Relaxed structures from a DFT study of these cases:
- W on In's site with added H near the interface of amorphous HfO2 on amorphous In3GaZn2O8
- W on In's site near the interface of amorphous HfO2 on amorphous In3GaZn2O8

They can include metastable forms and reference structures, such as a clean host or a free molecule. Learned potentials proposed many of the starting structures, and made any amorphous part.

A periodic cell (Ga10HHf40In29O160WZn20, charge +3, net moment 1 μB), relaxed in r2SCAN:
261
Lattice="11 0 0 0 11 0 0 0 26.6804" pbc="T T T"
In 1.723 9.257 0.25
O 4.348 5.758 0.339
O 5.051 0.04 0.531
O 3.467 8.272 0.743
Ga 0.841 4.09 0.754
O 10.521 5.408 0.932
In 9.639 1.842 0.952
Zn 5.016 1.905 1.073
O 0.413 7.799 1.15
O 7.003 5.33 1.419
Zn 6.909 7.411 1.416
O 7.411 9.646 1.468
O 8.86 7.35 1.618
In 9.59 9.408 1.786
In 1.88 0.966 1.943
O 0.573 2.622 1.929
In 4.854 9.515 1.946
O 0.672 10.241 1.886
O 1.943 5.053 2.005
Zn 7.188 0.467 2.116
In 3.65 6.523 2.117
In 8.874 5.26 2.323
O 3.545 2.173 2.421
Zn 5.888 4.133 2.377
Ga 0.725 6.45 2.411
O 9.204 0.423 2.479
O 6.396 2.295 2.487
O 9.125 3.205 2.792
O 5.387 7.624 2.773
O 3.109 10.419 2.944
Zn 3.006 3.811 3.292
O 2.103 7.331 3.335
O 4.596 5.014 3.461
O 5.788 10.748 3.492
In 1.491 9.251 3.632
O 10.511 5.894 3.683
Zn 4.237 0.875 3.8
Zn 7.701 2.389 3.929
O 10.249 9.101 3.903
In 10.966 3.422 3.973
O 7.897 5.616 4.242
O 0.652 1.317 4.281
In 9.938 0.147 4.489
In 5.81 6.536 4.613
In 9.24 7.371 4.645
O 1.839 3.909 4.819
O 7.288 8.068 4.939
O 8.011 0.687 4.966
In 6.658 9.951 5.221
O 3.491 1.399 5.467
O 3.864 6.873 5.631
O 7.047 3.067 5.67
O 9.808 3.698 5.688
O 1.816 9.285 5.719
Ga 8.099 4.617 5.826
In 1.528 1.244 6.197
In 2.571 5.277 6.176
Ga 3.388 8.51 6.231
O 4.742 9.754 6.234
O 6.287 5.441 6.335
O 10.668 0.045 6.53
O 9.913 7.894 6.564
Zn 5.427 3.581 6.731
Ga 4.247 0.442 6.842
Zn 0.282 9.188 6.925
In 7.605 1.415 6.954
O 7.371 10.346 7.175
O 5.534 1.602 7.426
O 3.792 4.228 7.462
O 8.743 5.309 7.504
O 1.016 5.527 7.515
In 10.554 3.959 7.692
O 2.732 0.28 7.875
O 0.844 2.243 7.951
Ga 9.197 7.03 7.96
O 9.04 2.324 8.107
Zn 6.624 5.925 8.122
O 3.056 8.057 8.102
H 3.85 7.598 8.433
In 10.324 0.591 8.538
O 7.542 7.498 8.799
O 6.293 4.168 8.92
O 0.535 9.639 8.871
Zn 1.442 6.618 9.044
In 6.981 9.64 9.033
Zn 5.374 1.253 9.399
Zn 2.128 1.87 9.373
O 10.472 7.039 9.355
In 4.279 4.395 9.49
In 2.67 9.794 9.454
O 9.01 10.05 9.604
O 7.238 1.187 9.713
O 4.93 10.31 9.652
In 7.981 3.32 9.781
O 10.012 4.227 9.817
O 3.967 2.394 9.905
O 5.042 6.652 9.94
O 2.737 5.637 10.25
Ga 10.324 8.84 10.163
O 10.408 1.122 10.521
O 1.925 7.969 10.645
O 2.379 0.333 10.795
Ga 9.754 5.864 10.816
In 7.005 7.088 11.037
O 1.615 2.867 11.139
In 8.475 0.529 11.249
O 7.954 5.25 11.193
O 6.801 9.161 11.154
W 3.734 7.141 11.257
O 9.134 7.646 11.306
In 10.572 2.959 11.611
Ga 5.316 10.158 11.619
O 3.901 8.896 11.683
Zn 0.775 0.324 11.833
O 8.471 2.659 11.78
O 10.88 9.538 11.892
In 3.601 1.865 11.962
O 4.04 4.024 12.111
In 1.999 4.643 12.1
O 5.519 0.918 12.243
O 10.883 5.226 12.163
O 5.339 6.742 12.509
In 1.293 8.245 12.76
Zn 7.991 4.174 12.929
O 2.679 6.538 12.858
O 10.834 1.421 13.134
In 9.123 8.754 13.1
O 8.206 10.678 13.094
Ga 4.927 5.067 13.312
O 2.63 0.953 13.572
O 5.269 9.871 13.661
O 6.353 4.096 13.845
O 10.688 7.466 13.835
O 1.196 3.873 13.947
O 7.707 7.565 13.971
Zn 5.893 8.058 14.023
Hf 6.361 0.473 14.31
O 9.193 4.5 14.399
Hf 10.934 5.528 14.378
Zn 3.403 10.339 14.366
O 2.359 8.659 14.508
Zn 9.76 0.643 14.666
Hf 1.165 1.953 14.718
O 4.265 5.335 15.02
O 5.162 1.931 15.132
O 0.482 10.866 15.35
O 8.061 0.459 15.438
Hf 3.169 7.061 15.498
Zn 8.235 6.707 15.585
O 10.417 2.361 15.656
O 1.464 5.962 15.743
O 4.95 8.006 15.694
Hf 5.776 3.909 15.84
O 2.432 2.316 16.243
O 9.966 5.932 16.215
O 5.815 10.758 16.177
O 3.086 10.658 16.286
O 7.445 2.821 16.4
Hf 9.251 3.821 16.44
O 6.881 5.487 16.404
Hf 1.315 9.752 16.773
Hf 4.297 1.163 16.89
O 7.671 7.98 17.034
O 2.495 7.867 17.272
Hf 5.844 8.961 17.254
Hf 7.797 0.947 17.372
O 4.558 3.429 17.367
O 10.8 8.275 17.388
O 0.157 4.124 17.547
Hf 0.609 6.37 17.625
O 9.505 10.714 17.681
Hf 2.055 3.323 17.917
O 9.243 2.127 18.238
O 8.645 4.686 18.188
O 5.935 1.298 18.317
Hf 7.088 6.035 18.375
Hf 9.057 8.832 18.362
O 5.32 7.42 18.453
O 4.504 9.953 18.535
O 7.239 10.064 18.536
O 1.279 10.707 18.504
O 3.353 1.859 18.693
O 2.173 5.221 18.675
O 0.892 2.182 19.135
Hf 10.479 0.607 19.27
O 5.986 4.81 19.328
Hf 10.069 3.724 19.438
Hf 5.229 3.009 19.47
O 10.691 5.908 19.481
O 8.351 7.221 19.501
Hf 3.648 8.2 19.458
O 1.539 7.775 19.78
O 10.024 9.517 20.014
Hf 5.906 10.75 20.069
Hf 2.497 0.716 20.155
O 6.828 2.431 20.506
Hf 1.548 5.823 20.635
O 3.655 6.572 20.649
O 9.811 1.998 20.709
O 8.701 4.538 20.707
O 4.517 1.073 20.757
O 2.724 9.764 20.783
O 5.076 9.067 20.924
O 0.621 0.228 21.031
O 0.48 4.041 21.041
O 4.287 3.712 21.149
Hf 9.305 6.371 21.156
Hf 0.71 9.105 21.223
O 7.342 10.677 21.401
O 2.291 1.971 21.754
O 0.116 7.006 21.874
Hf 7.514 3.486 21.989
Hf 0.298 2.19 22.108
O 8.036 7.627 22.099
Hf 4.412 5.514 22.237
O 6.427 5.205 22.389
O 2.27 5.662 22.53
Hf 3.902 9.165 22.638
Hf 4.157 2.182 22.68
Hf 8.215 9.539 22.679
O 1.966 8.585 22.85
O 10.228 9.414 22.811
O 4.199 0.065 23.137
O 8.879 5.38 23.078
O 6.207 2.377 23.26
O 8.922 2.624 23.281
O 4.8 7.39 23.283
O 4.043 4.075 23.638
O 0.599 0.7 23.732
O 0.451 3.288 23.832
Hf 7.275 6.59 23.807
Hf 1.357 6.873 23.832
O 7.281 8.65 24.274
O 8.617 10.927 24.274
O 3.224 1.867 24.586
Hf 9.73 4.229 24.558
Hf 7.531 1.717 24.686
Hf 10.517 10.267 24.701
O 6.139 0.201 24.937
O 10.944 5.922 24.923
O 3.744 9.219 24.877
O 5.765 5.812 25
O 2.807 6.308 25.06
Hf 4.132 0.143 25.276
Hf 1.177 1.917 25.272
O 0.584 8.511 25.251
O 8.056 3.512 25.504
O 8.423 6.261 25.502
Hf 3.857 4.329 25.609
Hf 4.489 7.389 25.594
Hf 7.29 9.884 26.061
O 10.845 0.589 26.209
O 10.607 3.145 26.211
O 9.296 9.154 26.227
O 2.181 3.511 26.313
Zn 6.774 4.705 26.293
O 5.304 3.179 26.369
Hf 10.046 7.125 26.364
O 2.38 0.319 26.514
O 6.032 8.309 26.563
O 7.92 0.968 26.673

A periodic cell (Ga10HHf40In29O160WZn20, charge +4), relaxed in HSE06:
261
Lattice="11 0 0 0 11 0 0 0 26.6804" pbc="T T T"
O 4.337 5.813 0.336
In 1.717 9.264 0.252
O 5.036 0.074 0.546
O 3.468 8.314 0.74
Ga 0.831 4.102 0.757
O 10.518 5.426 0.936
In 9.657 1.847 0.953
Zn 4.997 1.933 1.081
O 0.419 7.816 1.145
O 7.022 5.365 1.408
Zn 6.909 7.438 1.395
O 7.429 9.666 1.443
O 8.867 7.382 1.589
In 9.576 9.439 1.783
In 1.886 0.973 1.891
O 0.578 2.621 1.922
In 4.835 9.548 1.946
O 0.656 10.264 1.877
O 1.936 5.087 1.982
Zn 7.17 0.491 2.06
In 3.642 6.561 2.109
Zn 5.88 4.165 2.324
In 8.877 5.299 2.321
O 3.52 2.186 2.408
Ga 0.717 6.469 2.404
O 9.19 0.457 2.489
O 6.397 2.326 2.473
O 9.138 3.248 2.793
O 5.381 7.661 2.755
O 3.084 10.439 2.932
Zn 2.991 3.84 3.246
O 2.094 7.363 3.314
O 4.593 5.043 3.428
O 5.784 10.773 3.472
In 1.463 9.271 3.6
O 10.49 5.961 3.678
Zn 4.214 0.889 3.781
Zn 7.711 2.374 3.894
O 10.221 9.139 3.899
In 10.948 3.437 3.969
O 7.897 5.67 4.228
O 0.601 1.373 4.324
In 9.926 0.171 4.492
In 5.805 6.571 4.571
In 9.228 7.412 4.657
O 1.81 3.982 4.76
O 8.006 0.688 4.993
O 7.271 8.095 4.964
In 6.656 9.982 5.205
O 3.47 1.508 5.432
O 7.035 3.073 5.622
O 3.852 6.923 5.569
O 9.786 3.73 5.68
O 1.782 9.325 5.673
Ga 8.084 4.627 5.771
In 2.535 5.351 6.09
Ga 3.388 8.579 6.129
O 4.707 9.857 6.112
In 1.504 1.3 6.197
O 6.246 5.416 6.259
O 10.643 0.088 6.544
Zn 5.326 3.583 6.51
O 9.889 7.931 6.578
Ga 4.247 0.525 6.767
Zn 0.26 9.238 6.909
In 7.563 1.451 6.951
O 7.257 10.401 7.213
O 5.5 1.691 7.413
O 3.772 4.283 7.355
O 0.977 5.52 7.435
O 8.697 5.356 7.463
In 10.494 3.976 7.679
O 2.737 0.371 7.805
O 0.798 2.278 7.957
Zn 6.652 5.93 8.003
Ga 9.193 7.055 7.973
O 3.091 8.21 7.969
O 8.982 2.361 8.11
H 3.849 7.761 8.376
In 10.271 0.636 8.535
O 7.5 7.497 8.79
O 0.482 9.721 8.884
Zn 1.412 6.562 8.959
In 6.96 9.6 9.047
O 6.24 4.434 9.147
In 2.651 9.909 9.315
Zn 5.316 1.27 9.377
Zn 2.071 1.947 9.395
In 4.195 4.418 9.373
O 10.485 7.073 9.353
O 8.956 10.096 9.643
O 7.171 1.348 9.749
O 4.934 10.326 9.674
In 7.917 3.399 9.809
O 9.935 4.284 9.806
O 3.922 2.451 9.904
O 4.817 6.987 10.011
O 2.684 5.582 10.197
Ga 10.316 8.883 10.191
O 2.078 8.013 10.321
O 10.343 1.17 10.521
O 2.372 0.367 10.742
Ga 9.719 5.918 10.829
In 6.837 7.015 10.993
In 8.407 0.615 11.224
O 1.527 2.848 11.18
O 9.084 7.692 11.221
O 6.74 9.086 11.18
O 7.939 5.313 11.266
W 3.492 7.333 11.265
In 10.505 2.993 11.623
Ga 5.301 10.155 11.632
Zn 0.741 0.372 11.744
O 8.447 2.713 11.805
O 3.818 8.986 11.844
O 10.897 9.556 11.929
In 3.598 1.848 11.963
In 1.966 4.667 12.007
O 5.487 0.903 12.248
O 10.852 5.245 12.155
O 3.918 3.942 12.253
O 5.207 6.7 12.496
O 2.615 6.58 12.684
Zn 7.97 4.223 12.978
In 8.842 8.743 12.967
O 8.112 10.699 13.018
O 10.896 1.418 13.178
Ga 4.851 5.056 13.328
O 2.629 0.931 13.596
In 0.853 8.937 13.658
O 5.329 9.873 13.707
O 6.319 4.137 13.856
O 7.6 7.487 13.945
O 10.428 7.514 13.868
O 1.25 4.021 13.952
Zn 5.781 7.988 13.982
Hf 6.417 0.467 14.316
Hf 10.899 5.614 14.344
O 9.296 4.374 14.383
Zn 3.517 10.361 14.434
Hf 1.268 2.166 14.608
O 2.583 8.574 14.61
Zn 9.904 0.578 14.765
O 5.192 1.915 15.137
O 4.248 5.322 15.073
O 0.382 10.261 15.215
O 8.138 0.408 15.419
Zn 8.188 6.725 15.587
O 10.584 2.229 15.7
O 1.415 6.131 15.711
Hf 3.262 7.022 15.696
O 5.018 8.002 15.742
Hf 5.814 3.89 15.844
O 2.456 2.357 16.223
O 9.929 5.879 16.188
O 5.878 10.779 16.213
O 3.048 10.718 16.311
O 7.496 2.783 16.352
Hf 9.318 3.733 16.429
O 6.87 5.483 16.425
Hf 4.343 1.177 16.911
Hf 1.408 9.644 16.921
O 7.718 7.974 17.06
Hf 5.896 8.961 17.29
Hf 7.822 0.899 17.357
O 4.597 3.387 17.369
O 2.609 7.956 17.404
O 0.167 4.088 17.523
O 10.84 8.209 17.468
Hf 0.503 6.256 17.616
O 9.549 10.696 17.683
Hf 2.076 3.293 17.925
O 8.687 4.657 18.141
O 9.266 2.106 18.214
O 5.976 1.295 18.339
Hf 7.127 6.014 18.388
Hf 9.092 8.822 18.397
O 5.374 7.422 18.482
O 2.147 5.225 18.607
O 4.552 9.952 18.551
O 7.281 10.066 18.553
O 1.295 10.693 18.557
O 3.37 1.849 18.701
O 0.906 2.17 19.136
Hf 10.49 0.601 19.294
O 6.013 4.79 19.31
Hf 5.261 2.998 19.498
Hf 10.065 3.704 19.453
O 10.701 5.892 19.495
O 8.389 7.207 19.513
Hf 3.7 8.204 19.511
O 1.59 7.794 19.865
O 10.044 9.537 20.036
Hf 5.925 10.762 20.085
Hf 2.514 0.734 20.19
O 6.846 2.437 20.54
Hf 1.57 5.838 20.632
O 3.68 6.517 20.615
O 9.825 2 20.705
O 8.691 4.54 20.68
O 4.535 1.082 20.769
O 2.752 9.792 20.818
O 5.092 9.075 20.95
O 0.639 0.246 21.049
O 0.486 4.043 21.031
O 4.318 3.714 21.168
Hf 9.324 6.356 21.18
Hf 0.736 9.12 21.253
O 7.368 10.67 21.398
O 2.306 1.991 21.773
O 0.132 7.002 21.882
Hf 7.523 3.512 22.015
Hf 0.31 2.205 22.119
O 8.07 7.625 22.109
Hf 4.416 5.526 22.254
O 6.433 5.231 22.396
O 2.282 5.681 22.521
Hf 4.176 2.203 22.702
Hf 3.912 9.196 22.666
Hf 8.24 9.539 22.677
O 10.249 9.417 22.827
O 1.98 8.599 22.867
O 8.874 5.357 23.06
O 4.221 0.094 23.156
O 6.225 2.399 23.278
O 8.935 2.635 23.285
O 4.793 7.407 23.279
O 0.603 0.722 23.734
O 4.053 4.089 23.653
O 0.453 3.305 23.836
Hf 7.284 6.6 23.808
Hf 1.362 6.884 23.832
O 7.296 8.657 24.263
O 8.63 10.925 24.27
O 3.235 1.882 24.606
Hf 9.731 4.249 24.574
Hf 7.558 1.722 24.684
Hf 10.533 10.282 24.706
O 10.952 5.939 24.924
O 3.759 9.242 24.871
O 6.154 0.223 24.958
O 5.771 5.846 25.003
O 2.819 6.323 25.049
Hf 4.143 0.161 25.288
Hf 1.181 1.943 25.268
O 0.599 8.527 25.254
O 8.051 3.523 25.491
O 8.45 6.255 25.475
Hf 3.84 4.373 25.619
Hf 4.496 7.417 25.595
Hf 7.315 9.891 26.042
O 10.854 0.614 26.204
O 10.601 3.16 26.215
O 9.318 9.171 26.218
O 2.17 3.534 26.311
Zn 6.779 4.721 26.286
O 5.277 3.261 26.435
Hf 10.052 7.145 26.369
O 2.376 0.313 26.507
O 6.039 8.341 26.543
O 7.948 0.984 26.667

A periodic cell (Ga10HHf40In29O160WZn20, charge +3, net moment 1 μB), relaxed in HSE06:
261
Lattice="11 0 0 0 11 0 0 0 26.6804" pbc="T T T"
O 4.365 5.816 0.335
In 1.746 9.276 0.29
O 5.072 0.072 0.566
O 3.508 8.318 0.744
Ga 0.847 4.11 0.782
O 10.542 5.436 0.944
In 9.669 1.851 0.968
Zn 5.067 1.935 1.113
O 0.441 7.817 1.146
O 7.053 5.351 1.434
Zn 6.936 7.443 1.43
O 7.46 9.686 1.472
O 8.891 7.387 1.581
In 9.639 9.425 1.809
In 1.917 0.974 1.946
O 0.615 2.626 1.941
O 0.725 10.241 1.939
O 1.965 5.088 2.01
In 4.869 9.548 1.976
In 3.69 6.558 2.121
Zn 7.232 0.457 2.22
O 3.568 2.194 2.438
Zn 5.954 4.161 2.42
In 8.918 5.312 2.352
Ga 0.761 6.49 2.426
O 9.256 0.439 2.492
O 6.445 2.309 2.522
O 9.186 3.252 2.8
O 5.415 7.661 2.786
O 3.138 10.448 2.96
Zn 3.038 3.853 3.286
O 2.151 7.379 3.303
O 4.632 5.061 3.453
O 5.808 10.74 3.549
O 10.532 5.974 3.689
In 1.565 9.272 3.716
Zn 4.265 0.904 3.81
Zn 7.778 2.434 3.949
O 10.285 9.115 3.922
In 0.009 3.426 4
O 0.648 1.343 4.328
O 7.935 5.665 4.254
In 9.975 0.135 4.521
In 5.812 6.573 4.646
In 9.28 7.407 4.717
O 1.886 3.946 4.823
O 8.051 0.685 4.947
O 7.311 8.083 4.972
In 6.661 9.945 5.284
O 3.509 1.39 5.48
O 7.098 3.096 5.677
O 9.84 3.733 5.685
O 3.876 6.874 5.713
Ga 8.127 4.655 5.829
O 1.89 9.269 5.784
In 1.556 1.249 6.209
In 2.647 5.235 6.236
O 6.313 5.44 6.324
O 4.763 9.734 6.339
Ga 3.407 8.456 6.485
O 10.735 0.025 6.564
O 9.99 7.928 6.608
Ga 4.304 0.458 6.839
In 7.65 1.445 6.907
Zn 5.5 3.622 6.897
Zn 0.384 9.193 7.029
O 7.431 10.393 7.182
O 5.592 1.619 7.419
O 8.795 5.373 7.477
O 1.071 5.465 7.534
O 3.827 4.285 7.627
In 10.556 3.977 7.692
O 2.798 0.376 7.89
O 0.854 2.268 7.92
Ga 9.274 7.071 8.012
O 9.069 2.315 8.086
Zn 6.633 5.978 8.095
O 2.969 8.079 8.293
In 10.334 0.587 8.538
O 7.617 7.546 8.799
O 6.354 4.122 8.917
Zn 1.555 6.733 8.886
O 0.625 9.68 9.017
In 7.113 9.665 9.049
Zn 2.193 1.944 9.291
H 4.529 7.128 9.256
Zn 5.471 1.331 9.402
O 10.593 7.067 9.371
In 2.822 9.877 9.379
O 5.207 6.487 9.54
In 4.364 4.475 9.643
O 9.094 10.069 9.629
O 5.11 10.378 9.619
O 7.319 1.195 9.797
In 8.018 3.285 9.774
O 9.954 4.278 9.81
O 4.008 2.439 9.893
Ga 10.439 8.845 10.321
O 10.431 1.262 10.467
O 2.653 6.152 10.546
O 2.406 0.356 10.766
Ga 9.723 5.919 10.799
In 6.777 7.02 10.98
O 1.599 2.897 11.088
O 7.884 5.322 11.232
O 9.146 7.657 11.244
O 6.812 9.059 11.232
In 8.611 0.557 11.297
O 3.876 8.93 11.302
O 1.263 8.237 11.539
In 10.557 3.041 11.624
Ga 5.336 10.153 11.574
Zn 0.75 0.411 11.69
O 8.5 2.704 11.801
In 3.577 1.852 11.91
W 2.933 7.539 11.938
O 4.024 4.065 11.973
In 1.974 4.664 11.997
O 10.384 9.899 12.018
O 10.845 5.226 12.133
O 5.435 0.914 12.246
O 5.012 6.782 12.482
Zn 7.974 4.208 12.94
In 8.662 8.762 12.912
O 10.833 1.417 13.139
O 7.97 10.768 13.081
Ga 4.888 5.076 13.238
O 2.373 6.283 13.297
In 0.638 9.065 13.508
O 2.603 0.985 13.568
O 5.216 9.835 13.567
O 6.309 4.125 13.812
O 1.173 3.878 13.854
O 10.37 7.527 13.916
O 2.665 8.569 13.867
O 7.495 7.505 13.965
Zn 5.677 7.988 14.007
Hf 6.295 0.442 14.279
Hf 10.919 5.621 14.29
O 9.283 4.423 14.365
Zn 3.418 10.353 14.373
Hf 1.178 2.09 14.614
Zn 9.716 0.622 14.678
O 4.246 5.266 14.987
O 5.155 1.942 15.145
O 0.288 10.318 15.15
Hf 3.061 6.925 15.266
O 7.99 0.403 15.477
Zn 8.214 6.767 15.574
O 10.463 2.21 15.686
O 1.412 5.819 15.732
O 4.768 7.947 15.717
Hf 5.77 3.91 15.823
O 5.608 10.677 16.074
O 2.394 2.328 16.218
O 9.938 5.933 16.163
O 2.877 10.674 16.234
O 7.485 2.84 16.365
Hf 9.309 3.802 16.407
O 6.851 5.505 16.387
Hf 4.219 1.159 16.848
O 2.157 7.914 16.892
Hf 1.172 9.703 16.913
O 7.619 7.993 17.05
Hf 5.768 8.934 17.209
O 4.519 3.42 17.338
Hf 7.814 0.993 17.379
O 0.144 4.109 17.521
O 10.666 8.25 17.488
Hf 0.538 6.366 17.554
O 9.542 10.737 17.706
Hf 2.054 3.344 17.897
O 8.675 4.707 18.129
O 5.909 1.306 18.252
O 9.248 2.149 18.253
Hf 7.108 6.022 18.348
Hf 8.971 8.872 18.43
O 5.308 7.443 18.482
O 4.488 9.949 18.535
O 7.202 10.116 18.481
O 2.147 5.249 18.629
O 1.253 10.722 18.603
O 3.331 1.863 18.678
O 0.887 2.22 19.146
Hf 10.465 0.643 19.324
O 6 4.777 19.259
Hf 10.084 3.758 19.435
Hf 5.214 3.004 19.452
O 10.714 5.939 19.464
O 8.337 7.224 19.51
Hf 3.78 8.249 19.631
O 1.661 7.848 19.782
Hf 5.92 10.816 20.049
O 10.009 9.552 20.055
Hf 2.482 0.765 20.187
O 6.823 2.388 20.469
Hf 1.577 5.872 20.604
O 4.509 1.099 20.747
O 9.809 2.057 20.728
O 8.679 4.571 20.664
O 3.706 6.531 20.657
O 2.749 9.841 20.866
O 0.475 4.097 21.039
O 5.101 9.115 20.978
O 0.613 0.28 21.073
O 4.353 3.727 21.171
Hf 9.333 6.384 21.155
Hf 0.736 9.144 21.235
O 7.368 10.66 21.35
O 2.299 2.029 21.773
O 0.157 7.059 21.826
Hf 7.518 3.48 21.95
Hf 0.302 2.25 22.132
O 8.082 7.65 22.099
Hf 4.437 5.534 22.283
O 6.462 5.221 22.395
O 2.282 5.691 22.513
Hf 4.172 2.217 22.703
Hf 3.907 9.23 22.716
Hf 8.254 9.562 22.67
O 10.264 9.433 22.829
O 1.984 8.616 22.87
O 8.932 5.412 23.049
O 4.226 0.128 23.175
O 6.232 2.39 23.241
O 8.93 2.672 23.265
O 4.805 7.432 23.284
O 0.606 0.751 23.749
O 4.061 4.095 23.663
Hf 7.325 6.61 23.804
Hf 1.388 6.892 23.834
O 0.453 3.329 23.853
O 7.333 8.673 24.267
O 8.649 10.953 24.255
O 3.241 1.904 24.622
Hf 9.729 4.284 24.579
Hf 7.568 1.74 24.679
Hf 10.548 10.294 24.716
O 10.981 5.957 24.93
O 3.789 9.269 24.887
O 6.17 0.24 24.965
O 5.802 5.861 24.999
O 2.849 6.343 25.044
Hf 4.162 0.194 25.32
Hf 1.186 1.958 25.288
O 0.626 8.549 25.269
O 8.049 3.544 25.479
O 8.484 6.243 25.471
Hf 3.856 4.371 25.634
Hf 4.531 7.43 25.607
Hf 7.338 9.923 26.075
O 10.883 0.611 26.225
O 10.605 3.167 26.229
O 9.336 9.186 26.226
O 2.176 3.561 26.317
Zn 6.782 4.729 26.309
O 5.292 3.242 26.425
Hf 10.077 7.157 26.377
O 2.405 0.333 26.54
O 7.981 0.999 26.647
O 6.08 8.344 26.559
